Relaxed point defects in Mg5ZnN4 (Pmmn)

Each is one defect in a periodic cell, named by the atoms that it adds and removes. Nearby atoms may have rearranged, and its site needn't be the most stable one. Unless it was free, the lattice is the bulk crystal's, which may come from another functional.

One interstitial N atom (Mg40N33Zn8, charge -2, atomic moments summing to 0.8 μB), relaxed in r2SCAN:
81
Lattice="0 0 10.269 -6.7041 -7.0533 5.1345 6.7041 -7.0533 5.1345" pbc="T T T"
Mg 0.167 -0.559 1.293
N -0.088 -2.09 2.732
Zn 1.686 -1.787 3.684
Mg -0.015 -3.914 3.784
Mg 3.378 -3.918 3.784
Mg -3.374 -3.804 3.917
Mg -1.616 -1.753 3.979
N -1.72 -7.071 5.15
N 5.071 -7.07 5.147
N 1.676 -7.037 5.147
N 1.678 -3.594 5.094
N -1.679 -3.509 5.128
Zn -1.75 -5.319 6.328
Mg 1.676 -5.314 6.252
Mg -3.512 -7.624 6.43
Mg -0.033 -7.377 6.431
Mg 3.391 -7.376 6.432
Mg -5.029 -5.353 6.441
Mg -0.013 -3.235 6.355
Mg 0.015 -0.428 6.399
N 0.002 -5.334 7.422
N 3.349 -5.335 7.422
N -3.294 -4.979 7.524
N -5.02 -7.095 7.692
N -3.251 -9.157 7.864
N -0.028 -1.859 7.895
N -0.012 -8.756 7.981
N 3.371 -8.758 7.98
Mg 0.001 -3.882 8.902
Mg 3.347 -3.88 8.9
Mg -0.001 -6.721 8.968
Mg 3.357 -6.719 8.97
Mg -3.559 -6.511 8.968
Mg -3.378 -3.725 9.05
Mg 0.025 -10.852 9.054
Mg -1.729 -8.807 9.113
Zn 1.681 -8.79 9.129
Mg -1.625 -1.746 9.146
N -1.724 -7.059 10.228
N 5.082 -7.062 10.228
N 1.677 -3.617 10.22
N -1.672 -3.515 10.249
N -1.668 -10.56 10.265
N 1.679 -10.554 10.323
N 1.679 -7.067 10.274
N -5.024 -6.988 10.494
Mg 1.676 -5.366 11.382
Zn -1.734 -5.327 11.391
Zn -1.604 -12.369 11.463
Mg -3.334 -10.282 11.487
Mg -3.357 -7.473 11.537
Mg -0.017 -3.36 11.49
Mg -0.018 -10.215 11.626
Mg 3.373 -10.217 11.624
Mg -0.042 -7.393 11.559
Mg 3.403 -7.394 11.561
N -0.007 -5.381 12.537
N 3.365 -5.387 12.535
N -3.318 -5.164 12.642
N -0.058 -12.031 12.657
N -3.323 -8.909 13.032
N -0.019 -8.736 13.132
N 3.371 -8.74 13.134
Mg 0.217 -13.565 14.098
Zn -5.028 -8.779 14.123
Mg -0.001 -6.735 14.103
Mg 3.346 -6.739 14.104
Mg -3.348 -6.59 14.133
Mg 0.022 -10.782 14.185
Mg -1.722 -8.801 14.281
Zn 1.675 -8.764 14.285
N -5.031 -7.011 15.196
N -1.678 -10.571 15.382
N 1.676 -10.517 15.496
Zn -1.611 -12.385 16.525
Mg -3.326 -10.422 16.624
Mg 1.676 -12.293 16.664
Mg -0.071 -10.21 16.771
Mg 3.426 -10.21 16.769
N -0.03 -12.21 17.779
Mg -0.009 -13.637 19.266

One interstitial Mg atom (Mg41N32Zn8, charge +2), relaxed in r2SCAN:
81
Lattice="0 0 10.269 -6.7041 -7.0533 5.1345 6.7041 -7.0533 5.1345" pbc="T T T"
Mg 0 -0.369 1.26
N 0.002 -1.776 2.797
Mg 0.027 -3.869 3.809
Mg 3.321 -3.87 3.809
Mg -3.365 -3.866 3.9
Mg -1.647 -1.776 4.004
Zn 1.676 -1.778 3.962
N -5.025 -7.018 5.13
N -1.608 -3.558 5.103
N 1.676 -3.58 5.127
N 1.676 -7.068 5.175
Zn -1.6 -5.39 6.267
Zn 4.956 -5.389 6.27
Mg 1.677 -5.324 6.298
Mg -3.344 -7.423 6.394
Mg 0.037 -3.194 6.403
Mg 0.036 -0.361 6.395
Mg -0.015 -7.434 6.461
Mg 3.372 -7.431 6.464
Mg -3.018 -3.341 6.522
N -3.316 -5.289 7.443
N 0.023 -5.345 7.477
N 3.333 -5.348 7.478
N -3.355 -8.83 7.931
N -0.028 -1.772 7.929
N -0.025 -8.826 7.98
N 3.375 -8.825 7.983
Mg -3.38 -6.738 8.939
Mg 0.008 -10.921 9.033
Zn 1.674 -8.834 8.998
Mg 0.007 -6.742 9.021
Mg 3.338 -6.743 9.026
Mg -3.393 -3.96 9.043
Mg 0.001 -3.898 8.963
Mg 3.349 -3.899 8.963
Mg -1.704 -8.829 9.138
Zn 1.677 -1.775 9.098
N -1.744 -10.611 10.236
N -1.742 -7.046 10.234
N 5.095 -7.047 10.235
N -1.699 -3.506 10.247
N -5.027 -7.025 10.258
N 1.677 -3.583 10.26
N 1.675 -10.472 10.426
N 1.675 -7.185 10.427
Mg 1.676 -12.302 11.439
Mg 1.677 -5.348 11.434
Zn -1.749 -5.218 11.406
Mg -3.385 -10.245 11.535
Mg -3.382 -7.415 11.529
Mg -0.002 -3.183 11.529
Mg -0.324 -10.395 11.649
Mg -0.313 -7.257 11.639
Mg 3.673 -7.258 11.643
Mg 1.678 -8.831 11.729
N -0.032 -12.344 12.579
N -3.371 -5.253 12.612
N -0.031 -5.309 12.575
N 3.387 -5.312 12.575
N 0.059 -8.824 13.004
N 3.294 -8.822 13.008
N -3.325 -8.826 13.063
Mg 0.026 -13.79 14.076
Mg -3.359 -6.704 14.097
Mg 0.041 -11.013 14.176
Mg -1.637 -8.829 14.244
Mg 4.993 -8.828 14.248
Mg 0.041 -6.646 14.168
Mg 3.311 -6.646 14.173
Zn 1.677 -8.829 14.454
N -1.651 -10.559 15.379
N 1.678 -10.588 15.446
N -1.652 -7.098 15.376
N 5.008 -7.097 15.38
Zn -1.6 -12.273 16.537
Mg 1.675 -12.336 16.569
Mg -3.344 -10.237 16.662
Mg -0.015 -10.226 16.737
Mg 3.373 -10.226 16.741
N 0.022 -12.308 17.748
Mg 0.006 -13.756 19.235

One interstitial Zn atom (Mg40N32Zn9, charge +2), loosely relaxed in r2SCAN:
81
Lattice="0 0 10.269 -6.7041 -7.0533 5.1345 6.7041 -7.0533 5.1345" pbc="T T T"
Mg 0.014 -0.408 1.428
N 0.023 -1.994 2.736
Mg -3.278 -3.916 3.821
Mg 0.119 -3.858 3.783
Mg 3.227 -3.857 3.783
Mg -1.57 -1.735 3.943
N -1.65 -3.531 5.125
N -5.028 -7.106 5.177
N 1.677 -7.049 5.225
N 1.674 -3.617 5.22
Mg -5.029 -5.303 6.11
Zn -1.633 -5.307 6.078
Zn 4.978 -5.306 6.081
Mg 0.005 -3.066 6.328
Mg -0.058 -0.308 6.254
Mg 1.674 -5.347 6.388
Mg -0.052 -7.482 6.458
Mg 3.41 -7.485 6.458
Mg -3.363 -7.462 6.563
N -3.442 -5.248 7.505
N -0.132 -5.498 7.582
N 3.484 -5.507 7.581
N -3.374 -9.049 7.87
N -0.036 -8.917 7.947
N 3.388 -8.92 7.948
N 0.004 -1.76 7.906
Zn -5.026 -5.987 8.69
Mg -1.958 -5.654 8.855
Mg 5.312 -5.655 8.856
Mg 0.113 -3.892 8.888
Mg 3.247 -3.898 8.885
Mg -0.079 -10.969 8.958
Zn 1.677 -9.054 9.02
Zn -5.028 -8.624 8.959
Mg 0.216 -6.977 9.037
Mg 3.141 -6.981 9.037
Mg -1.778 -8.785 9.076
Mg -1.649 -1.81 9.099
Zn 1.68 -1.771 9.102
N -1.697 -3.724 10.085
N 1.676 -10.644 10.233
N 1.682 -3.632 10.2
N -1.705 -10.582 10.262
N -5.024 -7.054 10.299
N -1.527 -7.077 10.253
N 4.886 -7.081 10.253
N 1.68 -7.208 10.38
Mg -3.282 -7.351 11.389
Mg 1.679 -5.37 11.376
Mg -0.009 -10.197 11.51
Mg 3.363 -10.197 11.508
Mg -3.362 -10.106 11.456
Mg -5.026 -5.315 11.46
Mg 0.008 -3.279 11.466
Mg 0.021 -7.428 11.63
Mg 3.343 -7.427 11.632
Zn -1.621 -5.359 11.583
Zn 4.982 -5.362 11.587
N 0.093 -12.3 12.64
N 0.057 -5.358 12.609
N 3.302 -5.358 12.609
N -3.336 -5.33 12.588
N -3.351 -8.809 13.04
N 0.018 -8.84 13.12
N 3.338 -8.842 13.12
Mg 0.174 -10.71 14.07
Mg 3.178 -10.711 14.068
Mg -3.388 -6.788 14.091
Mg -1.697 -8.863 14.233
Mg 0.001 -6.679 14.176
Mg 3.352 -6.677 14.179
Zn 1.679 -8.677 14.308
N -1.648 -10.776 15.223
N -1.702 -7.125 15.421
N 5.056 -7.124 15.419
N 1.679 -10.59 15.452
Mg -3.346 -10.334 16.6
Mg -0.045 -10.331 16.684
Mg 3.411 -10.333 16.681
N -0.007 -12.381 17.725
Mg 0.036 -13.84 19.226

One interstitial Zn atom (Mg40N32Zn9, charge +3, atomic moments summing to 0.7 μB), relaxed in r2SCAN:
81
Lattice="0 0 10.269 -6.7041 -7.0533 5.1345 6.7041 -7.0533 5.1345" pbc="T T T"
Mg 0.028 -0.375 1.421
N 0.105 -2.003 2.741
Mg -3.277 -3.916 3.815
Mg 0.123 -3.901 3.803
Mg 3.23 -3.9 3.803
Mg -1.553 -1.731 3.973
N -1.637 -3.528 5.113
N -5.029 -7.106 5.186
N 1.675 -7.038 5.219
N 1.677 -3.586 5.211
Mg -5.028 -5.292 6.105
Zn -1.634 -5.306 6.072
Zn 4.983 -5.305 6.072
Mg 0.001 -3.072 6.346
Mg -0.061 -0.297 6.278
Mg -0.056 -7.479 6.448
Mg 3.41 -7.48 6.447
Mg 1.678 -5.336 6.388
Mg -3.378 -7.427 6.555
N -3.445 -5.245 7.504
N -0.131 -5.486 7.572
N 3.49 -5.489 7.575
N -3.46 -9.055 7.873
N -0.075 -8.92 7.942
N 3.422 -8.921 7.942
N 0.004 -1.753 7.907
Zn -5.027 -5.973 8.699
Mg -1.953 -5.645 8.846
Mg 5.311 -5.647 8.845
Mg 0.128 -3.883 8.879
Mg 3.226 -3.885 8.878
Mg -0.079 -10.969 8.951
Zn 1.675 -9.042 9.017
Mg 0.212 -6.974 9.023
Mg 3.144 -6.978 9.021
Mg -1.799 -8.782 9.109
Zn -5.029 -8.651 9.108
Mg -1.643 -1.81 9.102
Zn 1.676 -1.764 9.101
N -1.688 -3.731 10.075
N 1.677 -10.634 10.224
N -1.531 -7.074 10.247
N 4.892 -7.077 10.245
N 1.679 -3.627 10.209
N -1.713 -10.578 10.251
N -5.021 -7.062 10.303
N 1.68 -7.22 10.364
Mg -3.277 -7.345 11.415
Mg 1.682 -5.383 11.361
Mg -0.01 -10.194 11.507
Mg 3.364 -10.193 11.505
Mg -3.352 -10.118 11.479
Mg -5.023 -5.319 11.465
Mg 0.011 -3.312 11.454
Mg 0.021 -7.434 11.624
Mg 3.345 -7.432 11.623
Zn -1.621 -5.364 11.578
Zn 4.987 -5.365 11.576
N 0.1 -12.299 12.641
N 0.064 -5.358 12.603
N 3.303 -5.356 12.602
N -3.332 -5.332 12.585
N -3.359 -8.804 13.042
N 0.009 -8.837 13.122
N 3.34 -8.836 13.121
Mg 0.18 -10.705 14.068
Mg 3.173 -10.705 14.065
Mg -3.394 -6.782 14.095
Mg -1.709 -8.863 14.237
Mg -0.01 -6.705 14.163
Mg 3.357 -6.705 14.163
Zn 1.675 -8.679 14.308
N -1.658 -10.784 15.21
N -1.715 -7.126 15.428
N 5.065 -7.125 15.426
N 1.68 -10.594 15.456
Mg -3.35 -10.366 16.587
Mg -0.055 -10.333 16.67
Mg 3.42 -10.334 16.668
N -0.007 -12.383 17.72
Mg 0.039 -13.834 19.229

N in place of one Mg atom (Mg39N33Zn8, charge +1), loosely relaxed in r2SCAN:
80
Lattice="0 0 10.269 -6.7041 -7.0533 5.1345 6.7041 -7.0533 5.1345" pbc="T T T"
Mg -0.085 -0.502 1.497
N 0.083 -2.106 2.739
Mg 0.041 -3.891 3.784
Mg 3.231 -3.826 3.771
Mg -1.541 -1.7 3.824
Mg -3.327 -3.816 3.889
N -1.692 -7.032 5.144
N 1.653 -3.567 5.13
N -5.073 -7.06 5.221
N 1.669 -7.067 5.158
N 5.037 -7.099 5.167
N -1.696 -3.411 5.155
Zn 4.871 -5.303 6.08
Mg 1.645 -5.297 6.255
Zn -1.681 -5.245 6.3
Mg 0.169 -0.248 6.306
Mg 3.333 -7.458 6.4
Mg -0.005 -3.09 6.359
Mg -0.051 -7.38 6.454
Mg -3.349 -7.349 6.477
N 3.342 -5.261 7.402
N -0.011 -5.357 7.453
N -3.422 -5.289 7.477
N 0.001 -1.697 7.898
N -3.355 -8.818 7.954
N 0.013 -8.812 7.983
N 3.361 -8.8 7.98
N 5.731 -6.585 8.499
Mg 3.237 -6.709 8.873
Mg 0.044 -3.918 8.911
Mg 3.403 -3.857 8.937
Mg 0.008 -10.995 8.992
Mg -3.346 -6.707 9.046
Mg 0.028 -6.74 9
Mg -3.352 -3.887 9.012
Mg -1.682 -8.829 9.108
Zn 1.671 -8.85 9.128
Zn -5.124 -8.666 9.109
Mg -1.648 -1.785 9.119
Zn 1.689 -1.777 9.095
N 5.323 -6.702 9.805
N -1.636 -3.556 10.218
N 1.723 -3.58 10.206
N -1.69 -10.591 10.253
N -1.588 -7.104 10.286
N 1.74 -7.065 10.274
N 1.604 -10.618 10.362
N -4.807 -7.117 10.411
Mg -4.92 -5.31 11.416
Zn -1.647 -5.31 11.432
Mg 1.749 -5.281 11.358
Mg 1.593 -12.384 11.452
Mg -3.424 -10.216 11.533
Mg -0.097 -9.96 11.457
Mg 0.045 -3.309 11.469
Mg 3.328 -10.251 11.603
Mg -3.195 -7.451 11.62
Mg 0.049 -7.309 11.611
Mg 3.236 -7.42 11.651
N 0.077 -5.377 12.555
N 3.399 -5.392 12.552
N -3.284 -5.233 12.648
N -0.188 -12.706 13.106
N -3.31 -8.859 13.123
N 0.016 -8.808 13.103
N 3.361 -8.826 13.11
Mg 0.024 -6.694 14.15
Mg 3.345 -6.723 14.144
Mg -3.391 -6.668 14.163
Mg 0.058 -11.011 14.271
Mg -1.646 -8.802 14.296
Zn 1.678 -8.833 14.284
N -1.633 -10.525 15.44
N 1.735 -10.582 15.462
Zn -1.618 -12.226 16.614
Mg -3.337 -10.112 16.62
Mg 3.458 -10.257 16.731
Mg 0.088 -10.19 16.742
N 0.065 -12.371 17.716
Mg 0.024 -13.822 19.258

N in place of one Mg atom (Mg39N33Zn8, charge +3), loosely relaxed in r2SCAN:
80
Lattice="0 0 10.269 -6.7041 -7.0533 5.1345 6.7041 -7.0533 5.1345" pbc="T T T"
Mg -0.2 -0.393 1.355
N -0.007 -1.77 2.844
Mg -3.427 -3.855 3.81
Mg 3.313 -3.867 3.85
Mg 0.026 -3.873 3.854
Zn 1.674 -1.801 4.023
N 1.67 -7.006 5.12
N -1.72 -3.526 5.137
N 1.671 -3.503 5.196
N -5.031 -6.587 5.785
Zn -1.554 -5.275 6.048
Zn 4.877 -5.27 6.027
Mg 1.67 -5.25 6.291
Mg 0.026 -7.417 6.392
Mg 3.317 -7.42 6.389
Mg -3.165 -7.463 6.486
Mg -0.061 -3.113 6.453
Mg -0.01 -0.283 6.462
N -5.026 -5.784 6.864
N -3.81 -5.426 7.422
N -0.079 -5.286 7.427
N 3.425 -5.288 7.424
N -0.03 -8.786 7.91
N 3.378 -8.784 7.912
N -3.351 -8.832 7.978
N -0.026 -1.663 7.992
Zn 1.673 -1.997 8.844
Mg 0.064 -10.908 8.943
Mg -0.005 -6.747 8.943
Mg 3.349 -6.748 8.941
Mg -0.058 -3.98 9.027
Mg 3.407 -3.982 9.025
Mg -3.447 -3.841 8.99
Mg -1.656 -8.837 9.135
Zn 1.674 -8.785 9.053
Mg 5.005 -8.837 9.137
Mg -3.414 -6.815 9.058
N 1.67 -10.49 10.162
N -1.693 -7.065 10.244
N 5.043 -7.066 10.244
N 1.674 -7.013 10.239
N -1.706 -3.541 10.232
N 1.677 -3.511 10.236
N -1.642 -10.576 10.268
N -5.027 -7.054 10.324
Zn -1.663 -5.297 11.428
Mg 1.673 -5.302 11.386
Zn 5.02 -5.303 11.429
Mg 0.134 -10.267 11.476
Mg 3.206 -10.258 11.475
Mg -0.006 -7.458 11.513
Mg 3.363 -7.45 11.514
Mg -3.301 -10.158 11.584
Mg -3.335 -7.328 11.599
Mg -0.012 -3.198 11.572
N 0.468 -12.475 12.564
N -3.353 -5.297 12.595
N 0.012 -5.262 12.579
N 3.34 -5.264 12.576
N 0.01 -8.894 13.057
N 3.336 -8.892 13.055
N -3.334 -8.71 13.129
Mg 0.094 -10.894 14.128
Mg -3.27 -6.651 14.127
Mg 0.044 -6.687 14.069
Mg 3.293 -6.686 14.069
Mg 0.059 -13.867 14.195
Mg -1.648 -8.841 14.258
Zn 1.674 -8.795 14.256
Mg 4.996 -8.838 14.256
N -1.646 -10.599 15.366
N 1.678 -10.571 15.438
N -1.662 -7.07 15.387
N 5.003 -7.067 15.382
Mg 1.676 -12.322 16.56
Mg -3.331 -10.264 16.708
Mg -0.026 -10.22 16.688
Mg 3.385 -10.221 16.69
N 0.003 -12.352 17.73
Mg -0.096 -13.708 19.255

N in place of one Mg atom (Mg39N33Zn8, charge -1, atomic moments summing to 1.3 μB), loosely relaxed in r2SCAN:
80
Lattice="0 0 10.269 -6.7041 -7.0533 5.1345 6.7041 -7.0533 5.1345" pbc="T T T"
Mg 0.05 -0.584 1.399
N 0.013 -2.071 2.776
Mg 0.023 -3.881 3.824
Mg 3.233 -3.788 3.849
Mg -3.289 -3.803 3.866
Mg -1.546 -1.641 3.988
N -5.02 -7.066 5.16
N 1.674 -7.081 5.19
N 1.661 -3.552 5.192
N -1.653 -3.495 5.156
Zn 4.906 -5.258 6.02
Mg -5.003 -5.279 6.175
Zn -1.656 -5.292 6.291
Mg 1.68 -5.309 6.29
Mg -0.007 -0.345 6.27
Mg -0.006 -7.422 6.422
Mg 0 -3.165 6.417
Mg -3.321 -7.385 6.461
Mg 3.388 -7.402 6.463
N -3.385 -5.284 7.439
N 3.404 -5.312 7.437
N 0.01 -5.304 7.462
N -0.01 -1.749 7.945
N -3.394 -8.802 7.958
N -0.002 -8.822 7.956
N 3.4 -8.814 7.972
Mg 0.018 -10.897 9.025
Mg -3.434 -6.693 9.017
Mg 0.016 -6.711 8.963
Mg 3.368 -6.693 9.025
Mg -3.406 -3.887 8.986
Mg 0.01 -3.878 8.951
Mg 3.363 -3.885 8.974
Mg -1.7 -8.787 9.102
Zn 1.697 -8.799 9.101
Zn -5.176 -8.656 9.128
Mg -1.689 -1.776 9.13
Zn 1.689 -1.781 9.094
N -1.664 -7.046 10.236
N 1.684 -3.572 10.247
N -1.698 -3.542 10.235
N -1.696 -10.502 10.256
N 1.695 -10.541 10.3
N 1.666 -7.026 10.26
N -4.898 -7.096 10.434
N 4.918 -7.056 10.379
Zn -1.717 -5.298 11.415
Mg 1.722 -5.297 11.399
Mg -0.017 -7.252 11.539
Mg -4.968 -5.358 11.541
Mg -0.024 -3.349 11.538
Mg 3.409 -10.252 11.59
Mg -3.369 -10.225 11.569
Mg 0.009 -10.015 11.625
Mg -3.239 -7.469 11.594
Mg 3.292 -7.483 11.577
Zn 4.965 -5.359 11.599
N -0.108 -11.893 12.416
N 0.012 -5.308 12.542
N -3.301 -5.267 12.672
N 3.291 -5.271 12.68
N 0.265 -13.03 12.906
N 0.004 -8.565 13.04
N -3.293 -8.871 13.134
N 3.308 -8.86 13.137
Mg -3.315 -6.734 14.143
Mg 0.026 -6.717 14.092
Mg 3.261 -6.742 14.141
Mg -1.562 -8.905 14.269
Zn 1.553 -8.947 14.251
Mg -0.095 -11.74 14.536
N -1.674 -10.652 15.426
N 1.641 -10.705 15.442
N -1.663 -7.1 15.423
N 5.056 -7.084 15.424
Mg -0.014 -10.254 16.714
Mg -3.35 -10.211 16.686
Mg 3.368 -10.232 16.703
N 0.01 -12.308 17.773
Mg 0.029 -13.801 19.238

N in place of one Mg atom (Mg39N33Zn8, charge -3), loosely relaxed in r2SCAN:
80
Lattice="0 0 10.269 -6.7041 -7.0533 5.1345 6.7041 -7.0533 5.1345" pbc="T T T"
N 0.036 -1.911 2.931
Mg -0.002 -3.893 3.671
Mg -3.344 -3.827 3.816
Mg 3.362 -3.946 3.854
Zn 1.693 -1.88 4.121
Mg -1.633 -1.717 4.057
N 1.707 -3.668 5.123
N -1.659 -3.539 5.088
N 1.62 -7.076 5.156
Zn 5.104 -5.408 6.172
Zn -1.653 -5.3 6.232
Mg 1.663 -5.341 6.276
Mg 0.027 -3.188 6.344
Mg -0.026 -7.453 6.383
Mg -3.353 -7.392 6.358
Mg 3.383 -7.4 6.381
Mg -0.139 -0.344 6.389
N -3.357 -5.269 7.333
N -0.005 -5.276 7.438
N 3.367 -5.322 7.431
N -3.384 -8.767 7.927
N -0.034 -8.814 7.927
N 3.384 -8.79 7.946
N -0.062 -1.823 7.931
Mg -6.428 -6.957 8.006
Mg -3.412 -6.699 8.904
Mg -0.026 -6.682 8.927
Mg -0.04 -3.829 8.943
Mg 0.005 -10.921 9.007
Mg 3.337 -6.716 8.97
Mg -3.51 -3.955 8.981
Mg 3.32 -3.893 8.969
Mg -1.705 -8.806 9.103
Zn 1.657 -8.791 9.074
N -5.278 -6.262 9.588
N -1.686 -10.54 10.22
N 1.694 -10.536 10.226
N -1.704 -7.009 10.175
N 1.601 -6.972 10.206
N 1.643 -3.457 10.245
N -1.716 -3.44 10.224
N 4.849 -7.108 10.363
N -4.994 -7.422 10.62
Mg 1.638 -12.349 11.252
Mg 0.001 -2.556 11.326
Mg -5.018 -5.359 11.437
Zn -1.625 -5.151 11.403
Mg 1.554 -5.19 11.369
Mg -3.3 -10.336 11.547
Mg 3.379 -10.276 11.546
Mg 3.174 -7.434 11.521
Mg -0.058 -7.309 11.506
Zn 4.935 -5.351 11.492
Mg -3.176 -7.477 11.571
Mg -0.029 -10.21 11.683
N -0.004 -12.135 12.42
N -0.033 -5.425 12.579
N -3.318 -5.251 12.566
N 3.223 -5.259 12.568
N 3.22 -8.846 13.037
N -0.038 -8.638 13.004
N -3.281 -8.919 13.06
Zn -5.003 -8.77 14.113
Mg -0.012 -6.767 14.082
Mg -3.276 -6.687 14.08
Mg 3.161 -6.734 14.063
Mg -1.593 -8.94 14.241
Zn 1.528 -8.919 14.233
Mg 4.907 -8.798 14.155
Mg 0.081 -11.621 14.378
N 4.857 -7.041 15.232
N -4.925 -7.029 15.285
N -1.695 -10.661 15.405
N -1.662 -7.132 15.379
N 1.637 -10.521 15.49
Mg -0.055 -10.263 16.695
Mg -3.374 -10.221 16.695
Mg 3.339 -10.191 16.675
N -0.026 -12.36 17.748
Mg -0.023 -13.802 19.38

N in place of one Mg atom (Mg39N33Zn8, charge +2, atomic moments summing to 0.7 μB), loosely relaxed in r2SCAN:
80
Lattice="0 0 10.269 -6.7041 -7.0533 5.1345 6.7041 -7.0533 5.1345" pbc="T T T"
Mg -0.007 -0.509 1.443
N 0.054 -2.059 2.743
Mg 0.054 -3.885 3.79
Mg 3.22 -3.818 3.761
Mg -1.571 -1.754 3.847
Mg -3.336 -3.847 3.89
N -1.684 -7.037 5.143
N 1.663 -3.558 5.137
N -1.686 -3.427 5.142
N -5.063 -7.058 5.214
N 1.688 -7.06 5.162
N 5.058 -7.098 5.172
Zn 4.832 -5.296 5.993
Mg -5.022 -5.308 6.231
Zn -1.675 -5.255 6.306
Mg 1.667 -5.29 6.262
Mg 3.351 -7.466 6.406
Mg -0.032 -7.373 6.449
Mg -0.004 -3.123 6.372
Mg 0.204 -0.29 6.373
Mg -3.331 -7.362 6.474
N 3.388 -5.281 7.4
N 0.002 -5.353 7.454
N -3.415 -5.277 7.471
N -3.37 -8.825 7.944
N 0.001 -1.721 7.909
N 0.005 -8.818 7.966
N 3.358 -8.79 7.986
N 5.839 -6.541 8.662
Mg 3.182 -6.717 8.868
Mg 0.031 -3.915 8.918
Mg 3.389 -3.864 8.931
Mg 0.017 -10.989 8.972
Mg -3.363 -6.701 9.039
Mg 0.006 -6.743 9
Mg -3.355 -3.884 9.007
Zn 1.658 -8.853 9.115
Mg -1.693 -8.831 9.088
Zn -5.126 -8.674 9.124
Mg -1.649 -1.789 9.118
Zn 1.683 -1.786 9.09
N 5.3 -6.749 9.818
N -1.682 -10.589 10.237
N -1.65 -3.553 10.222
N 1.708 -3.57 10.21
N 1.62 -10.602 10.34
N -1.608 -7.11 10.28
N 1.711 -7.066 10.28
N -4.828 -7.117 10.405
Mg 1.727 -5.269 11.349
Mg -0.072 -9.941 11.422
Mg -4.931 -5.304 11.393
Zn -1.666 -5.304 11.427
Mg -3.406 -10.192 11.533
Mg 0.017 -3.306 11.483
Mg 3.362 -10.226 11.596
Mg -3.212 -7.439 11.612
Mg 0.008 -7.289 11.616
Mg 3.163 -7.413 11.679
N 0.061 -5.363 12.558
N 3.367 -5.394 12.56
N -3.303 -5.241 12.64
N -3.313 -8.848 13.126
N 0.016 -8.823 13.096
N 3.363 -8.814 13.112
N -0.142 -12.789 13.196
Mg 3.353 -6.725 14.146
Mg 0.066 -10.947 14.235
Mg -3.378 -6.686 14.15
Mg 0.03 -6.683 14.162
Mg -1.646 -8.803 14.294
Zn 1.683 -8.817 14.282
N -1.635 -10.565 15.428
N 1.729 -10.576 15.448
Mg -3.358 -10.118 16.612
Zn -1.631 -12.187 16.717
Mg 3.443 -10.252 16.731
Mg 0.091 -10.175 16.715
N 0.071 -12.395 17.716
Mg 0.028 -13.828 19.26

N in place of one Mg atom (Mg39N33Zn8, charge -2, atomic moments summing to 0.7 μB), loosely relaxed in r2SCAN:
80
Lattice="0 0 10.269 -6.7041 -7.0533 5.1345 6.7041 -7.0533 5.1345" pbc="T T T"
N 0.031 -1.924 2.935
Mg -0.023 -3.906 3.683
Mg -3.35 -3.837 3.806
Mg 3.383 -3.985 3.875
Zn 1.722 -1.927 4.027
Mg -1.642 -1.728 4.063
N -1.67 -3.553 5.087
N 1.706 -3.634 5.131
Zn 5.084 -5.386 6.174
Zn -1.67 -5.306 6.242
Mg -3.351 -7.398 6.347
Mg 1.666 -5.337 6.272
Mg -0.027 -7.436 6.394
Mg 3.382 -7.398 6.387
Mg 0.006 -3.211 6.355
Mg -0.175 -0.332 6.441
N -3.368 -5.262 7.368
N -0.008 -5.274 7.433
N 3.363 -5.308 7.431
N -0.032 -8.817 7.926
N 3.387 -8.801 7.939
N -3.377 -8.749 7.921
Mg -6.48 -6.992 7.883
N -0.047 -1.823 7.919
Mg -3.39 -6.706 8.878
Mg -0.019 -6.674 8.932
Mg -0.021 -3.831 8.943
Mg 0.006 -10.906 9.002
Mg 3.337 -6.704 8.974
Mg -3.439 -3.885 8.951
Mg 3.314 -3.889 8.973
Mg -1.702 -8.803 9.104
Zn 1.665 -8.787 9.071
N -5.365 -6.349 9.6
N -1.682 -10.534 10.225
N 1.692 -10.537 10.223
N -1.709 -7.003 10.173
N 1.606 -6.974 10.211
N 1.65 -3.456 10.249
N -1.698 -3.436 10.224
N 4.861 -7.108 10.36
N -4.997 -7.335 10.567
Mg 1.647 -12.338 11.262
Mg 0.003 -2.599 11.335
Zn -1.614 -5.151 11.398
Mg 1.56 -5.193 11.376
Mg 3.372 -10.266 11.529
Mg 3.181 -7.433 11.528
Mg -0.05 -7.317 11.513
Mg -5.046 -5.317 11.511
Zn 4.929 -5.343 11.486
Mg -3.298 -10.309 11.552
Mg -3.156 -7.441 11.583
Mg -0.023 -10.216 11.68
N -0.005 -12.145 12.421
N -0.033 -5.426 12.58
N -3.316 -5.286 12.559
N 3.229 -5.272 12.575
N 3.239 -8.857 13.048
N -0.033 -8.652 13.011
N -3.291 -8.885 13.056
Zn -5.008 -8.759 14.128
Mg -0.009 -6.775 14.082
Mg 3.164 -6.755 14.066
Mg -3.274 -6.7 14.088
Mg -1.599 -8.932 14.239
Zn 1.532 -8.935 14.226
Mg 4.938 -8.782 14.163
Mg 0.043 -11.612 14.361
N 4.862 -7.034 15.246
N -4.927 -7.022 15.304
N -1.693 -10.655 15.404
N -1.661 -7.129 15.385
N 1.621 -7.089 15.428
N 1.655 -10.599 15.464
Mg -3.373 -10.223 16.701
Mg -0.061 -10.242 16.685
Mg 3.356 -10.192 16.662
N -0.045 -12.367 17.761
Mg -0.02 -13.775 19.417
